Relaxed point defects in CdO (Fm-3m)

Each is one defect in a periodic cell, named by the atoms that it adds and removes. Nearby atoms may have rearranged, and its site needn't be the most stable one. Unless it was free, the lattice is the bulk crystal's, which may come from another functional.

One interstitial C atom (CCd27O27), loosely relaxed in r2SCAN:
55
Lattice="-7.0588 0 7.0588 0 7.0588 7.0588 -7.0588 7.0588 0" pbc="T T T"
Cd -7.07 7.047 0.022
Cd -4.678 2.382 2.35
O -2.388 2.382 2.354
Cd -0.219 2.367 2.353
O -4.677 4.671 2.351
Cd -4.697 6.84 2.353
O -7.181 6.933 2.354
O -4.68 2.38 4.645
O -7.053 4.681 4.718
Cd -4.706 4.721 4.728
O -2.359 4.7 4.708
Cd -0.002 4.702 4.704
Cd -7.071 7.046 4.686
O -9.433 7.065 4.718
Cd -2.358 7.056 4.704
Cd -9.396 9.412 4.729
O -4.714 7.067 4.77
O -7.051 9.408 4.771
Cd -4.724 9.394 4.871
Cd -4.71 2.348 6.886
O -7.043 2.348 7.011
O -11.769 7.075 7.011
O -2.372 7.067 7.048
O -7.049 11.747 7.047
O -9.417 4.698 7.053
Cd -7.059 4.704 7.06
O -4.708 4.675 7.079
Cd -9.412 7.057 7.062
O -7.055 7.06 7.056
Cd -4.711 7.06 7.066
O -9.441 9.41 7.08
Cd -7.059 9.406 7.066
O -4.678 9.443 7.113
Cd -9.411 11.764 7.072
Cd -9.385 4.734 9.41
O -7.041 4.734 9.411
Cd -4.726 4.938 9.411
O -9.384 7.074 9.412
Cd -7.051 7.067 9.412
O -4.689 7.155 9.413
Cd -9.179 9.389 9.412
O -6.964 9.426 9.412
O -11.346 9.829 9.359
O -9.418 11.756 9.412
Cd -7.069 11.753 9.412
Cd -9.42 14.107 9.412
C -12.21 8.969 9.457
O -9.451 9.406 11.738
O -11.768 11.724 11.736
Cd -9.414 11.761 11.749
O -7.053 7.063 11.769
Cd -4.711 7.058 11.763
Cd -7.06 9.405 11.762
Cd -9.398 9.411 14.091
Cd -11.764 11.779 14.091

One interstitial C atom (CCd27O27, charge +1, atomic moments summing to 0.8 μB), loosely relaxed in r2SCAN:
55
Lattice="-7.0588 0 7.0588 0 7.0588 7.0588 -7.0588 7.0588 0" pbc="T T T"
Cd -4.683 2.376 2.35
O -2.393 2.376 2.354
Cd -0.232 2.356 2.352
O -4.683 4.664 2.351
Cd -4.705 6.825 2.352
O -7.148 6.968 2.354
O -4.693 2.366 4.649
Cd -7.061 2.35 4.714
O -7.051 4.683 4.719
Cd -4.705 4.713 4.725
O -2.357 4.702 4.705
Cd -0.003 4.703 4.705
Cd -7.075 7.042 4.696
Cd -11.766 7.057 4.713
O -9.432 7.068 4.72
O -4.719 7.072 4.737
Cd -2.356 7.054 4.705
Cd -9.404 9.413 4.726
O -7.044 9.4 4.737
Cd -4.72 9.399 4.878
Cd -4.703 2.355 6.88
O -7.033 2.341 7.048
O -11.774 7.084 7.046
O -2.369 7.072 7.046
O -7.046 11.75 7.045
O -9.415 4.701 7.056
Cd -7.059 4.705 7.06
O -4.709 4.682 7.074
Cd -9.411 7.056 7.06
O -7.05 7.066 7.068
Cd -4.707 7.057 7.057
O -9.435 9.408 7.074
Cd -7.061 9.411 7.057
O -4.69 9.429 7.107
Cd -9.411 11.765 7.071
Cd -7.072 14.103 7.071
O -11.348 9.83 9.348
Cd -9.392 4.726 9.41
O -7.04 4.718 9.411
Cd -4.716 4.951 9.411
O -9.401 7.077 9.412
Cd -7.057 7.06 9.412
O -4.699 7.152 9.414
Cd -9.169 9.4 9.412
O -6.968 9.417 9.412
O -9.409 11.767 9.411
Cd -7.072 11.756 9.411
Cd -9.419 14.105 9.412
C -12.202 8.974 9.477
O -9.447 9.404 11.741
O -11.77 11.731 11.74
O -7.048 7.069 11.758
Cd -9.414 11.762 11.751
Cd -9.404 9.414 14.094
Cd -11.762 11.773 14.093

One interstitial C atom (CCd64O64, charge +4), relaxed in r2SCAN:
129
Lattice="-9.4117 0 9.4117 0 9.4117 9.4117 -9.4117 9.4117 0" pbc="T T T"
Cd -2.353 2.353 -0.001
Cd -4.712 4.713 0.071
Cd -7.05 7.051 0.068
O -2.35 2.35 2.35
O -9.414 9.415 2.35
Cd -2.353 -0.001 2.353
Cd -4.698 2.358 2.357
Cd 0.001 2.354 2.353
Cd -7.054 4.712 2.397
O -4.696 4.697 2.37
Cd -2.357 4.699 2.358
Cd -9.406 7.067 2.355
O -7.066 7.068 2.368
Cd -4.711 7.054 2.396
Cd -7.065 9.407 2.356
Cd -4.712 0.073 4.712
Cd -7.054 2.398 4.71
O -4.696 2.371 4.696
Cd -2.357 2.358 4.698
Cd -9.369 4.711 4.71
O -7.052 4.712 4.711
Cd -4.708 4.709 4.709
O -2.369 4.698 4.696
Cd -0.069 4.714 4.712
Cd -11.691 7.054 4.711
O -9.393 7.068 4.695
Cd -7.055 7.056 4.707
O -4.712 7.053 4.712
Cd -2.396 7.054 4.71
O -11.816 9.36 4.718
Cd -9.406 9.407 4.697
O -7.067 9.394 4.695
Cd -4.71 9.37 4.71
Cd -7.053 11.693 4.712
O -9.361 11.816 4.718
O -11.69 7.033 7.033
Cd -0.067 7.051 7.049
O -9.406 9.405 7.047
O -14.141 9.485 7.033
O -7.033 11.688 7.033
O -11.77 11.77 7.049
O -9.487 14.141 7.033
Cd -7.051 0.068 7.05
Cd -9.406 2.356 7.065
O -7.067 2.369 7.067
Cd -4.71 2.397 7.053
Cd -11.691 4.712 7.054
O -9.393 4.696 7.067
Cd -7.054 4.708 7.055
O -4.711 4.712 7.052
Cd -2.397 4.711 7.053
Cd -9.367 7.053 7.052
O -7.051 7.052 7.051
Cd -4.707 7.055 7.055
O -2.367 7.068 7.066
Cd -7.052 9.366 7.052
O -4.695 9.394 7.066
Cd -2.356 9.407 7.065
Cd -11.717 9.458 7.056
Cd -9.459 11.717 7.056
Cd -4.712 11.693 7.053
Cd -13.856 7.317 7.316
Cd -7.321 13.852 7.322
Cd -9.41 -0.002 9.41
O -9.414 2.35 9.414
Cd -7.065 2.356 9.406
O -11.815 4.719 9.361
Cd -9.406 4.698 9.406
O -7.067 4.696 9.393
Cd -4.71 4.711 9.369
O -9.405 7.047 9.404
Cd -7.052 7.053 9.366
O -4.695 7.068 9.393
Cd -2.355 7.066 9.406
O -16.457 9.361 9.36
O -11.778 9.398 9.396
Cd -9.408 9.408 9.407
O -7.047 9.406 9.405
Cd -4.697 9.407 9.406
O -2.35 9.414 9.414
O -14.127 11.771 9.408
Cd -11.767 11.768 9.408
O -9.396 11.779 9.396
O -4.718 11.815 9.361
O -11.77 14.128 9.408
O -9.361 16.458 9.361
O -14.138 7.035 9.484
Cd -11.717 7.057 9.458
Cd -14.118 9.459 9.458
Cd -7.056 11.717 9.459
Cd -9.459 14.12 9.459
O -7.033 14.141 9.488
Cd -7.054 4.713 11.692
O -7.035 7.034 11.688
Cd -9.459 7.057 11.716
Cd -4.712 7.054 11.69
Cd -7.056 9.459 11.716
Cd -14.119 11.721 11.72
O -14.145 14.145 11.696
Cd -11.721 14.12 11.72
O -9.36 4.719 11.816
O -11.77 7.049 11.77
O -14.127 9.409 11.77
Cd -11.767 9.409 11.767
O -9.397 9.399 11.776
O -4.718 9.36 11.816
O -16.457 11.816 11.816
O -11.778 11.779 11.777
Cd -9.408 11.768 11.767
O -7.049 11.771 11.77
O -9.409 14.128 11.77
O -11.816 16.458 11.816
Cd -7.318 7.32 13.854
Cd -13.867 13.868 13.867
O -9.485 7.037 14.137
O -11.77 9.409 14.126
Cd -9.459 9.459 14.118
O -7.035 9.487 14.139
O -14.143 11.698 14.143
Cd -11.72 11.721 14.118
O -9.408 11.771 14.127
O -11.697 14.144 14.145
O -16.13 14.478 14.482
O -14.486 16.121 14.482
C -15.309 15.302 15.304
O -14.486 14.478 16.125
O -16.131 16.124 16.127
O -9.36 9.361 16.457
O -11.816 11.816 16.458
